Relaxed structures from a DFT study of an O vacancy holding one H in amorphous Ga-Zn oxide (Ga:Zn = 5:1)

They can include metastable forms and reference structures, such as a clean host or a free molecule. Learned potentials proposed many of the starting structures, and made any amorphous part.

A periodic cell (Ga60HO101Zn12, charge +1), relaxed in r2SCAN:
174
Lattice="12.8269 0 0 0 12.8269 0 0 0 12.8269" pbc="T T T"
O 10.535 3.568 0.101
O 5.386 6.026 0.182
Ga 5.058 12.765 0.242
Ga 1.573 4.128 0.315
O 8.136 5.08 0.324
O 2.443 8.724 0.255
Ga 8.482 9.18 0.526
O 10.331 8.813 0.597
Ga 3.845 9.828 0.74
O 6.663 2.746 0.79
Ga 6.343 4.573 0.756
O 11.261 1.021 0.926
O 0.02 10.413 0.872
Ga 1.285 11.824 0.853
O 12.636 4.948 0.986
O 12.784 7.705 1.153
O 3.711 0.715 1.29
Ga 5.752 7.662 1.326
Ga 10.998 10.425 1.316
Ga 0.17 1.816 1.422
O 2.298 5.596 1.354
Ga 3.537 2.483 1.493
Ga 1.209 9.102 1.596
O 6.278 12.451 1.578
O 7.456 8.236 1.823
O 2.469 10.795 1.797
O 9.174 10.623 1.852
O 1.779 2.949 2.013
Ga 8.736 4.576 2.013
Zn 6.993 1.335 2.125
Ga 0.772 6.372 2.088
O 0.849 0.22 2.235
O 4.931 9.448 2.225
Ga 10.318 1.512 2.404
O 4.569 3.824 2.372
Ga 11.597 4.478 2.411
O 10.145 5.65 2.536
O 6.997 4.915 2.59
Ga 3.632 5.48 2.568
O 4.818 6.819 2.688
O 11.938 2.74 2.772
O 9.23 2.992 2.825
Zn 5.609 11.204 2.885
O 8.705 0.592 2.98
O 1.65 7.881 3.045
O 11.649 10.668 3.158
Ga 8.692 11.621 3.284
O 12.581 5.654 3.546
Ga 7.732 8.793 3.569
Ga 12.573 12.2 3.552
Zn 2.75 12.781 3.563
Ga 5.944 3.898 3.718
O 11.253 0.613 3.827
Zn 4.628 8.397 3.838
O 6.718 2.261 3.9
Ga 10.683 6.807 3.936
O 7.241 10.615 3.89
Zn 1.901 3.382 4
O 9.463 8.302 4.005
O 4.267 11.72 4.169
O 2.892 5.12 4.255
O 11.927 8.149 4.258
O 3.003 1.804 4.365
Ga 8.49 1.969 4.494
Ga 10.771 9.645 4.516
Ga 0.857 7.776 4.716
O 6.454 8.107 4.678
O 9.586 11.119 4.838
O 1.102 12.19 4.771
Ga 11.842 2.074 4.862
O 0.303 3.384 5.095
O 5.473 4.777 5.313
O 3.627 7.731 5.298
O 10.127 2.689 5.379
O 10.647 5.662 5.429
Ga 3.91 5.906 5.591
Ga 12.461 5.028 5.69
O 8.358 0.624 5.77
O 1.38 9.211 5.819
Ga 4.831 11.768 5.882
H 7.593 3.339 6.015
O 0.771 6.453 6.04
Ga 3.514 1.735 6.102
Ga 8.229 10.946 6.121
O 4.997 0.715 6.413
O 12.005 0.879 6.358
Ga 7.007 7.916 6.404
O 11.224 9.729 6.372
Ga 0.769 12.809 6.478
Ga 6.875 4.569 6.648
O 7.747 6.22 6.597
Ga 3.117 9.005 6.551
O 8.426 9.104 6.63
Zn 10.167 0.222 6.707
O 6.498 11.306 6.712
Zn 6.869 0.722 6.948
O 4.04 10.503 6.942
Ga 9.583 5.886 6.976
Ga 0.107 9.806 7
O 2.221 0.842 7.135
Ga 10.319 3.046 7.196
O 11.887 4.081 7.34
O 3.267 3.072 7.378
O 4.077 5.963 7.431
Ga 10.042 8.815 7.528
O 5.707 8.425 7.575
O 9.223 11.599 7.566
O 0.711 11.393 7.674
O 9.161 4.31 7.857
O 10.41 7.123 7.917
Zn 1.112 7.171 7.875
O 2.816 8.159 8.146
O 10.021 1.573 8.215
Ga 4.194 4.342 8.246
O 6.079 4.271 8.318
Ga 5.715 10.278 8.263
O 0.023 8.721 8.455
Ga 4.486 7.568 8.732
O 7.061 1.08 8.789
Ga 2.377 1.796 8.759
O 1.037 5.586 8.896
Ga 12.697 4.173 8.997
Ga 8.866 10.927 9.225
O 10.111 9.527 9.272
O 7.274 10.095 9.32
O 4.839 11.657 9.286
Ga 8.754 1.149 9.452
Ga 1.136 11.52 9.505
O 1.003 2.826 9.584
Zn 5.461 0.572 9.728
O 1.493 0.437 9.798
O 3.934 1.815 9.818
Zn 9.512 4.147 9.828
Ga 11.838 9.314 9.868
O 3.561 4.487 9.988
Ga 6.538 5.006 9.986
O 5.475 6.535 10.03
O 4.897 9.093 9.984
O 12.274 11.101 10.168
O 11.374 4.175 10.263
O 8.246 5.503 10.322
Ga 2.078 5.544 10.386
O 2.207 10.321 10.374
O 9.039 12.354 10.37
Ga 4.006 10.632 10.54
O 8.744 2.494 10.77
O 2.921 7.103 10.863
O 11.474 1.095 11.005
Ga 0.512 1.566 10.985
Zn 6.785 9.201 10.996
Ga 4.245 3.107 11.076
O 6.045 3.663 11.206
O 12.566 8.364 11.222
Zn 1.695 8.624 11.297
O 0.884 5.027 11.636
Ga 4.615 7.074 11.612
Ga 11.83 12.172 11.605
O 5.867 0.872 11.675
Ga 8.77 6.3 11.908
Ga 7.236 2.139 11.952
Ga 11.742 4.696 12.05
O 10.646 6.275 12.047
O 8.004 7.941 11.966
Ga 8.749 12.004 12.236
O 0.697 12.672 12.205
Ga 10.289 1.896 12.264
O 7.701 10.528 12.306
O 4.278 11.208 12.33
O 0.6 2.538 12.577
Ga 11.57 7.743 12.636
O 5.162 8.55 12.599
O 10.513 11.433 12.572
O 3.356 3.365 12.655
O 8.654 0.95 12.777

A periodic cell (Ga60HO101Zn12, charge +1), relaxed in HSE06:
174
Lattice="12.8269 0 0 0 12.8269 0 0 0 12.8269" pbc="T T T"
O 10.541 3.561 0.079
O 5.402 6.02 0.171
O 2.442 8.734 0.249
Ga 5.063 12.764 0.219
Ga 1.562 4.131 0.32
O 8.155 5.096 0.342
Ga 8.49 9.183 0.522
O 10.339 8.821 0.586
Ga 6.368 4.579 0.744
Ga 3.846 9.827 0.729
O 6.677 2.754 0.775
O 11.266 1.028 0.942
O 0.02 10.424 0.903
Ga 1.288 11.832 0.877
O 12.633 4.953 0.981
O 12.795 7.711 1.135
O 3.707 0.739 1.202
Ga 5.751 7.664 1.314
Ga 10.998 10.425 1.32
Ga 0.172 1.82 1.436
O 2.289 5.59 1.368
Ga 3.529 2.488 1.466
Ga 1.216 9.109 1.591
O 6.252 12.468 1.581
O 7.453 8.24 1.81
O 2.472 10.787 1.786
O 9.178 10.61 1.854
O 1.782 2.945 2.018
Ga 8.736 4.577 2.031
Zn 6.994 1.34 2.122
Ga 0.772 6.387 2.082
O 4.927 9.442 2.209
O 0.841 0.22 2.255
Ga 10.321 1.52 2.411
O 4.558 3.806 2.382
Ga 11.613 4.492 2.417
O 6.992 4.902 2.583
Ga 3.634 5.466 2.564
O 10.145 5.636 2.561
O 4.815 6.81 2.664
O 11.934 2.753 2.768
O 9.222 2.984 2.825
Zn 5.591 11.203 2.876
O 8.71 0.586 2.978
O 1.632 7.894 3.045
O 11.626 10.686 3.167
Ga 8.68 11.616 3.273
O 12.581 5.679 3.536
Ga 7.735 8.798 3.552
Ga 12.554 12.209 3.561
Ga 5.941 3.892 3.711
Zn 2.714 12.764 3.662
O 11.256 0.636 3.835
Zn 4.648 8.377 3.827
O 6.725 2.266 3.901
Ga 10.684 6.809 3.942
O 7.23 10.61 3.856
Zn 1.907 3.38 4.007
O 9.461 8.301 3.998
O 4.259 11.71 4.182
O 2.905 5.115 4.254
O 11.916 8.157 4.257
O 2.975 1.79 4.411
Ga 8.492 1.966 4.487
Ga 10.759 9.648 4.512
Ga 0.84 7.781 4.713
O 6.472 8.105 4.669
O 9.56 11.108 4.83
O 1.065 12.183 4.8
Ga 11.832 2.092 4.872
O 0.286 3.403 5.082
O 5.482 4.781 5.3
O 3.644 7.729 5.294
O 10.118 2.7 5.384
O 10.654 5.674 5.439
Ga 3.921 5.906 5.581
Ga 12.456 5.033 5.706
O 8.358 0.64 5.772
O 1.382 9.2 5.827
Ga 4.836 11.749 5.887
H 7.588 3.33 6.037
O 0.761 6.459 6.034
Ga 3.506 1.719 6.135
Ga 8.235 10.938 6.132
O 4.986 0.695 6.409
O 11.995 0.898 6.363
Ga 7.018 7.914 6.394
O 11.227 9.732 6.363
Ga 3.121 8.989 6.549
Ga 0.748 12.822 6.503
Ga 6.868 4.574 6.643
O 7.749 6.217 6.587
O 8.433 9.101 6.628
Zn 10.151 0.243 6.715
O 6.503 11.292 6.701
Zn 6.859 0.728 6.936
O 4.051 10.48 6.938
Ga 9.578 5.892 6.977
Ga 0.108 9.811 6.995
O 2.201 0.846 7.162
Ga 10.316 3.055 7.198
O 11.893 4.073 7.343
O 3.285 3.051 7.408
O 4.08 5.954 7.415
Ga 10.049 8.822 7.522
O 5.727 8.416 7.572
O 9.229 11.597 7.562
O 0.694 11.396 7.683
O 9.173 4.321 7.859
O 10.394 7.133 7.914
Zn 1.112 7.165 7.874
O 2.83 8.137 8.139
O 10.01 1.588 8.219
Ga 4.194 4.348 8.245
O 6.076 4.285 8.316
Ga 5.725 10.268 8.265
O 0.02 8.723 8.443
Ga 4.503 7.568 8.722
O 7.058 1.072 8.777
Ga 2.374 1.795 8.786
O 1.03 5.584 8.904
Ga 12.696 4.169 9.003
Ga 8.873 10.928 9.219
O 10.125 9.54 9.259
O 7.287 10.094 9.311
O 4.851 11.648 9.281
Ga 8.741 1.151 9.447
Ga 1.138 11.522 9.511
O 0.992 2.817 9.591
Zn 5.46 0.571 9.73
O 1.487 0.435 9.817
Zn 9.505 4.146 9.833
O 3.922 1.806 9.854
Ga 11.845 9.316 9.859
O 3.549 4.486 9.977
Ga 6.534 5.005 9.987
O 5.462 6.526 10.026
O 4.909 9.092 9.968
O 12.287 11.094 10.183
O 11.371 4.189 10.257
O 8.236 5.497 10.34
Ga 2.07 5.54 10.391
O 2.22 10.32 10.355
O 9.04 12.355 10.357
Ga 4.015 10.626 10.53
O 8.725 2.492 10.756
O 2.914 7.088 10.883
O 11.484 1.085 11.02
Ga 0.513 1.563 11.001
Zn 6.806 9.199 10.987
Ga 4.235 3.125 11.076
O 6.034 3.663 11.198
O 12.563 8.368 11.214
Zn 1.698 8.627 11.293
O 0.877 5.013 11.635
Ga 4.611 7.061 11.611
Ga 11.847 12.165 11.617
O 5.909 0.848 11.664
Ga 7.243 2.134 11.945
Ga 8.778 6.303 11.911
Ga 11.739 4.699 12.044
O 10.651 6.282 12.049
O 8.02 7.944 11.963
Ga 8.764 12.007 12.219
O 0.703 12.664 12.222
Ga 10.304 1.884 12.275
O 7.723 10.531 12.3
O 4.295 11.195 12.316
O 0.612 2.527 12.591
Ga 11.575 7.749 12.629
O 5.155 8.535 12.589
O 10.521 11.445 12.581
O 3.348 3.396 12.651
O 8.671 0.948 12.761

A periodic cell (Ga60HO101Zn12, net moment 1 μB), relaxed in r2SCAN:
174
Lattice="12.8269 0 0 0 12.8269 0 0 0 12.8269" pbc="T T T"
O 5.387 6.064 0.113
O 7.998 5.128 0.206
O 2.45 8.706 0.241
Ga 1.498 4.104 0.284
Ga 5.079 12.764 0.261
Ga 8.451 9.183 0.504
O 10.292 8.804 0.628
O 6.808 2.766 0.793
Ga 3.85 9.81 0.788
O 0.016 10.331 0.836
Ga 1.27 11.742 0.801
O 11.291 1.026 0.918
Ga 6.163 4.525 0.854
O 12.522 4.836 0.984
O 12.764 7.619 1.106
O 3.734 0.734 1.297
Ga 5.781 7.576 1.301
Ga 11.001 10.423 1.278
Ga 0.239 1.781 1.407
Ga 3.556 2.522 1.371
O 2.224 5.544 1.354
Ga 1.19 9.007 1.57
O 6.321 12.536 1.605
O 9.18 10.758 1.748
Ga 8.756 4.749 1.813
O 7.442 8.27 1.823
O 2.447 10.761 1.792
O 1.806 2.919 1.957
O 4.637 3.906 2
Ga 0.668 6.254 2.08
O 0.87 0.159 2.182
Zn 6.973 1.437 2.174
O 10.142 5.866 2.344
O 4.918 9.509 2.289
Ga 10.418 1.57 2.419
Ga 11.404 4.358 2.397
O 9.684 3.311 2.533
Ga 3.652 5.423 2.506
O 7.069 5.029 2.558
O 4.783 6.824 2.659
O 12.106 2.664 2.819
Zn 5.619 11.247 2.87
O 8.784 0.705 2.997
O 1.584 7.799 3.019
O 11.647 10.649 3.117
Ga 8.737 11.671 3.234
Zn 2.778 0.004 3.433
O 12.479 5.536 3.538
Ga 12.598 12.163 3.517
Ga 7.686 8.856 3.575
O 11.278 0.568 3.839
Ga 10.598 6.841 3.85
Zn 4.6 8.395 3.818
O 7.266 10.692 3.826
O 6.99 2.407 3.924
Zn 1.853 3.39 3.947
O 9.42 8.363 3.989
O 4.286 11.826 4.123
Ga 6.723 4.234 4.16
O 2.939 5.07 4.205
O 11.88 8.133 4.229
O 2.937 1.81 4.32
Ga 10.754 9.663 4.5
Ga 8.531 1.702 4.65
Ga 0.813 7.768 4.69
O 6.426 8.153 4.686
O 1.125 12.158 4.727
O 9.604 11.159 4.797
Ga 11.897 2.018 4.87
O 0.308 3.36 5.152
O 10.086 2.554 5.344
O 10.546 5.649 5.322
O 3.609 7.724 5.281
O 5.5 4.817 5.461
Ga 12.39 5.038 5.566
Ga 3.928 5.896 5.561
O 1.357 9.191 5.783
Ga 4.835 11.823 5.838
O 8.237 0.383 5.859
Ga 3.489 1.775 6.036
O 0.716 6.436 5.994
Ga 8.221 11.163 6.104
O 11.225 9.763 6.348
O 4.98 0.772 6.359
O 12.065 0.843 6.389
Ga 6.977 8.001 6.425
Ga 0.837 12.747 6.436
H 7.156 2.832 6.532
Ga 3.109 9.025 6.513
O 8.383 9.212 6.604
O 6.443 11.235 6.644
O 7.691 6.31 6.699
Ga 7.007 4.513 6.804
Zn 10.366 0.113 6.924
Zn 6.772 1.18 6.933
Ga 9.534 5.949 6.885
O 3.971 10.566 6.867
Ga 0.103 9.77 6.99
O 2.247 0.827 7.093
Ga 10.224 3.06 7.141
O 3.239 3.083 7.34
O 11.759 4.111 7.262
O 3.98 5.996 7.43
Ga 9.986 8.865 7.472
O 5.638 8.485 7.596
O 0.753 11.349 7.644
O 9.305 11.54 7.604
O 8.996 4.322 7.696
Zn 1.13 7.145 7.822
O 10.429 7.166 7.787
O 2.787 8.211 8.127
O 9.937 1.597 8.184
Ga 4.171 4.364 8.196
Ga 5.71 10.345 8.16
O 6.034 4.275 8.39
O 0.012 8.682 8.438
Ga 2.359 1.797 8.702
Ga 4.437 7.552 8.713
O 7.008 0.866 8.778
Ga 12.645 4.167 8.891
O 0.994 5.572 8.855
Ga 8.827 10.879 9.242
O 10.061 9.466 9.272
O 7.204 10.102 9.307
O 4.783 11.551 9.301
Ga 8.679 1.088 9.43
O 0.941 2.807 9.499
Ga 1.156 11.49 9.479
O 1.473 0.424 9.746
Zn 5.407 0.483 9.753
O 3.917 1.765 9.759
Zn 9.431 4.111 9.81
Ga 11.804 9.271 9.83
O 3.481 4.447 9.92
O 5.396 6.508 10.016
O 11.308 4.229 10.126
Ga 6.463 5.003 10.055
O 12.26 11.071 10.068
O 8.197 5.517 10.234
O 4.81 8.937 10.186
Ga 2.023 5.512 10.361
O 2.181 10.3 10.406
O 9.051 12.319 10.357
O 8.596 2.493 10.64
Ga 3.987 10.553 10.598
O 11.475 1.052 10.946
Ga 0.502 1.552 10.928
O 2.84 7.068 10.867
Ga 4.192 3.086 10.994
Zn 6.745 9.213 10.989
O 5.966 3.639 11.233
O 12.506 8.371 11.228
Zn 1.638 8.589 11.304
Ga 11.845 12.126 11.516
O 0.799 5.015 11.608
Ga 4.572 7.21 11.565
O 5.861 0.861 11.678
Ga 8.711 6.313 11.823
Ga 7.227 2.153 11.932
Ga 11.695 4.702 11.949
O 7.989 7.973 11.92
O 10.59 6.283 11.981
Ga 8.775 11.987 12.24
O 0.701 12.602 12.152
Ga 10.341 1.831 12.256
O 7.684 10.54 12.286
O 4.276 11.208 12.362
O 0.564 2.49 12.531
O 3.216 3.291 12.51
O 10.547 11.396 12.505
Ga 11.508 7.721 12.636
O 8.698 0.943 12.704
O 10.44 3.567 12.665
O 5.159 8.586 12.691

A periodic cell (Ga60HO101Zn12, net moment 1 μB), relaxed in HSE06:
174
Lattice="12.8269 0 0 0 12.8269 0 0 0 12.8269" pbc="T T T"
O 5.406 6.061 0.1
O 8.007 5.146 0.222
O 2.443 8.715 0.238
Ga 5.089 12.761 0.235
Ga 1.478 4.109 0.288
Ga 8.457 9.192 0.502
O 10.297 8.814 0.607
O 6.823 2.77 0.779
Ga 3.849 9.806 0.783
Ga 1.272 11.745 0.83
O 11.304 1.032 0.947
Ga 6.172 4.522 0.852
O 0.011 10.339 0.863
O 12.511 4.837 0.98
O 12.767 7.622 1.096
O 3.737 0.757 1.198
Ga 3.546 2.527 1.327
Ga 5.787 7.569 1.283
Ga 10.998 10.421 1.283
Ga 0.253 1.784 1.431
O 2.208 5.536 1.37
Ga 1.192 9.012 1.567
O 6.3 12.551 1.609
Ga 8.757 4.76 1.824
O 7.438 8.279 1.812
O 2.441 10.743 1.794
O 9.182 10.732 1.764
O 1.815 2.914 1.962
O 4.63 3.904 1.96
Ga 0.66 6.264 2.08
O 0.868 0.156 2.212
Zn 6.969 1.446 2.169
O 4.913 9.516 2.281
Ga 10.428 1.582 2.438
Ga 11.41 4.366 2.402
O 10.139 5.866 2.362
O 9.702 3.32 2.513
Ga 3.657 5.414 2.491
O 7.07 5.009 2.562
O 4.783 6.819 2.633
O 12.111 2.673 2.828
Zn 5.6 11.255 2.866
O 8.795 0.704 2.999
O 1.563 7.807 3.021
O 11.63 10.664 3.126
Ga 8.728 11.671 3.228
O 12.478 5.545 3.533
Ga 12.578 12.169 3.531
Zn 2.722 12.802 3.548
Ga 7.687 8.867 3.559
Zn 4.621 8.38 3.803
O 7.258 10.696 3.807
O 11.282 0.589 3.856
O 7 2.405 3.926
Ga 10.591 6.848 3.856
Zn 1.867 3.389 3.956
O 9.414 8.367 3.986
O 4.275 11.819 4.138
Ga 6.758 4.232 4.175
O 2.976 5.057 4.2
O 11.87 8.14 4.224
O 2.908 1.793 4.367
Ga 10.743 9.666 4.497
Ga 8.533 1.697 4.65
Ga 0.796 7.775 4.688
O 6.443 8.158 4.679
O 9.586 11.154 4.79
O 1.088 12.151 4.761
Ga 11.895 2.034 4.888
O 0.302 3.376 5.148
O 10.08 2.559 5.347
O 10.55 5.662 5.328
O 3.632 7.72 5.276
O 5.529 4.823 5.461
Ga 3.956 5.895 5.548
Ga 12.386 5.046 5.566
O 1.362 9.18 5.793
Ga 4.836 11.806 5.846
O 8.249 0.386 5.864
O 0.705 6.443 5.985
Ga 3.481 1.759 6.069
Ga 8.225 11.157 6.107
O 11.233 9.762 6.338
O 4.97 0.754 6.359
O 12.054 0.859 6.398
Ga 6.987 8.006 6.415
H 7.167 2.845 6.519
Ga 3.117 9.006 6.511
Ga 0.813 12.76 6.467
O 8.391 9.212 6.602
O 6.447 11.221 6.634
O 7.695 6.318 6.693
Ga 7.014 4.527 6.817
Zn 10.33 0.146 6.915
Zn 6.763 1.179 6.922
Ga 9.532 5.958 6.884
O 3.98 10.543 6.863
Ga 0.106 9.775 6.986
O 2.228 0.828 7.122
Ga 10.213 3.075 7.14
O 11.758 4.105 7.259
O 3.253 3.066 7.363
O 3.994 5.987 7.412
Ga 9.995 8.875 7.466
O 5.657 8.481 7.597
O 9.314 11.533 7.593
O 8.991 4.337 7.687
O 0.737 11.352 7.658
Zn 1.126 7.138 7.82
O 10.417 7.176 7.783
O 2.802 8.185 8.118
O 9.917 1.617 8.183
Ga 4.173 4.368 8.192
Ga 5.724 10.339 8.159
O 6.034 4.278 8.392
O 0.012 8.685 8.427
Ga 2.355 1.797 8.728
Ga 4.455 7.547 8.704
O 7.001 0.838 8.758
Ga 12.641 4.163 8.889
O 0.988 5.568 8.859
Ga 8.835 10.882 9.228
O 10.076 9.48 9.259
O 7.219 10.1 9.299
O 4.796 11.533 9.302
Ga 8.657 1.093 9.421
O 0.926 2.797 9.504
Ga 1.159 11.49 9.49
O 1.469 0.421 9.768
Zn 5.405 0.478 9.752
O 3.905 1.759 9.786
Zn 9.423 4.108 9.83
Ga 11.811 9.269 9.822
O 3.464 4.448 9.903
O 5.381 6.493 10.01
O 11.302 4.253 10.111
Ga 6.457 4.996 10.062
O 12.276 11.059 10.092
O 4.821 8.924 10.184
O 8.185 5.515 10.252
O 9.054 12.323 10.334
Ga 2.013 5.51 10.365
O 2.195 10.295 10.389
O 8.537 2.504 10.6
Ga 3.998 10.538 10.594
Ga 0.504 1.55 10.946
O 2.833 7.053 10.888
O 11.49 1.036 10.967
Ga 4.173 3.106 10.989
Zn 6.765 9.213 10.979
O 5.943 3.641 11.234
O 12.504 8.368 11.22
Zn 1.641 8.59 11.302
Ga 11.867 12.113 11.536
O 0.785 5.005 11.604
Ga 4.569 7.203 11.559
O 5.908 0.831 11.662
Ga 8.71 6.318 11.828
Ga 7.231 2.15 11.923
Ga 11.687 4.707 11.936
O 7.996 7.977 11.923
O 10.588 6.287 11.986
Ga 8.787 11.995 12.207
O 0.712 12.592 12.175
Ga 10.376 1.811 12.285
O 7.707 10.547 12.278
O 4.292 11.191 12.354
O 0.567 2.479 12.549
O 3.187 3.324 12.491
O 10.551 11.419 12.523
O 10.437 3.556 12.617
Ga 11.511 7.724 12.63
O 8.721 0.947 12.674
O 5.144 8.572 12.688

A periodic cell (Ga60HO101Zn12, charge -1), relaxed in r2SCAN:
174
Lattice="12.8269 0 0 0 12.8269 0 0 0 12.8269" pbc="T T T"
O 5.402 6.048 0.057
O 8.016 5.077 0.165
Ga 5.1 12.745 0.244
Ga 1.454 4.093 0.303
O 2.447 8.725 0.268
Ga 8.446 9.177 0.54
O 10.289 8.795 0.646
Ga 6.136 4.451 0.735
O 6.828 2.708 0.792
Ga 3.872 9.79 0.843
O 0.017 10.343 0.859
Ga 1.299 11.748 0.851
O 11.283 0.99 0.962
O 12.483 4.833 1.002
O 12.763 7.619 1.118
O 3.705 0.708 1.193
Ga 3.509 2.481 1.324
Ga 5.829 7.467 1.284
Ga 10.999 10.413 1.297
Ga 0.216 1.769 1.449
O 2.191 5.521 1.373
Ga 1.188 9.01 1.598
O 6.296 12.544 1.637
Ga 8.69 4.76 1.826
O 7.437 8.253 1.849
O 9.181 10.748 1.777
O 4.592 3.873 1.892
O 2.44 10.744 1.853
O 1.783 2.891 1.973
Ga 0.643 6.247 2.103
O 0.863 0.152 2.231
Zn 6.923 1.445 2.232
Ga 10.374 1.56 2.441
Ga 11.352 4.356 2.406
O 6.957 5.035 2.436
O 10.088 5.859 2.379
O 4.906 9.562 2.366
O 9.652 3.309 2.498
Ga 3.658 5.383 2.482
O 4.742 6.826 2.621
O 12.064 2.662 2.838
Zn 5.597 11.282 2.931
O 8.756 0.704 3.037
O 1.57 7.786 3.038
O 11.642 10.623 3.138
Ga 8.726 11.671 3.26
O 12.434 5.537 3.549
Ga 12.57 12.147 3.542
Ga 7.676 8.836 3.609
Zn 2.712 12.777 3.57
Zn 4.621 8.371 3.82
O 11.26 0.555 3.85
O 6.97 2.452 3.916
Ga 10.591 6.808 3.896
O 7.263 10.677 3.855
Zn 1.874 3.384 3.964
O 9.417 8.347 4.003
Ga 6.821 4.326 4.131
O 2.962 5.052 4.191
O 11.876 8.116 4.248
O 4.298 11.887 4.206
O 2.908 1.783 4.368
Ga 10.743 9.639 4.519
Ga 8.484 1.755 4.696
H 8.228 4.718 4.725
Ga 0.808 7.751 4.71
O 6.445 8.071 4.706
O 9.6 11.148 4.819
O 1.091 12.119 4.767
Ga 11.893 2.021 4.864
O 0.315 3.358 5.139
O 3.637 7.698 5.288
O 10.1 2.561 5.357
O 5.544 4.797 5.402
O 10.559 5.65 5.392
Ga 4.014 5.861 5.527
Ga 12.386 5.019 5.604
O 1.374 9.167 5.805
O 8.257 0.415 5.907
Ga 4.866 11.877 5.922
O 0.721 6.417 6.007
Ga 3.502 1.767 6.071
Ga 8.201 11.139 6.116
O 5.027 0.829 6.43
O 12.044 0.84 6.383
O 11.228 9.723 6.363
Ga 6.995 7.872 6.452
Ga 3.142 9.008 6.515
Ga 0.81 12.754 6.47
O 8.369 9.146 6.608
O 6.444 11.182 6.651
Zn 10.263 0.137 6.826
O 7.627 6.166 6.798
Zn 6.807 1.602 6.897
Ga 7.002 4.17 6.891
Ga 9.47 5.902 6.936
O 3.979 10.561 6.891
Ga 0.108 9.753 6.999
O 2.256 0.792 7.119
Ga 10.273 3.021 7.171
O 11.822 4.055 7.277
O 3.194 3.078 7.363
O 4.003 5.96 7.406
Ga 9.974 8.832 7.481
O 5.651 8.448 7.601
O 9.32 11.486 7.584
O 0.744 11.336 7.66
O 9.084 4.271 7.794
Zn 1.157 7.126 7.823
O 10.385 7.132 7.82
O 2.816 8.183 8.131
O 9.981 1.551 8.207
Ga 4.146 4.348 8.22
Ga 5.725 10.305 8.165
O 0.031 8.662 8.447
O 5.975 4.199 8.505
O 7.01 0.871 8.678
Ga 2.361 1.781 8.724
Ga 4.459 7.49 8.68
Ga 12.658 4.153 8.921
O 0.99 5.574 8.885
Ga 8.834 10.863 9.225
O 10.073 9.452 9.282
O 7.222 10.061 9.309
O 4.818 11.522 9.322
Ga 8.653 1.079 9.391
O 0.947 2.786 9.536
Ga 1.175 11.471 9.486
Zn 5.441 0.487 9.689
O 1.487 0.404 9.774
O 3.932 1.759 9.768
Zn 9.422 4.092 9.832
Ga 11.813 9.249 9.832
O 3.442 4.449 9.937
O 5.371 6.493 10.02
O 11.308 4.221 10.138
Ga 6.441 4.991 10.111
O 12.291 11.04 10.099
O 8.177 5.512 10.243
O 4.829 8.912 10.241
O 9.021 12.307 10.337
Ga 2.006 5.526 10.4
O 2.207 10.287 10.409
O 8.536 2.477 10.609
Ga 4.013 10.54 10.626
O 2.819 7.076 10.91
O 11.498 1.005 10.97
Ga 0.515 1.533 10.963
Ga 4.165 3.093 10.999
Zn 6.77 9.206 11.001
O 12.506 8.362 11.244
Zn 1.635 8.604 11.335
O 5.917 3.667 11.351
O 5.918 0.791 11.644
O 0.772 5.015 11.629
Ga 4.569 7.26 11.555
Ga 11.884 12.086 11.551
Ga 8.709 6.301 11.824
Ga 7.26 2.085 11.949
Ga 11.677 4.687 11.955
O 10.587 6.277 11.991
O 7.982 7.959 11.956
Ga 8.787 11.966 12.209
O 0.727 12.594 12.193
Ga 10.383 1.788 12.281
O 7.689 10.528 12.305
O 4.287 11.175 12.391
O 3.126 3.254 12.474
O 10.551 11.369 12.505
O 0.508 2.482 12.563
O 10.433 3.529 12.639
O 8.735 0.913 12.694
Ga 11.505 7.711 12.651
O 5.16 8.569 12.764
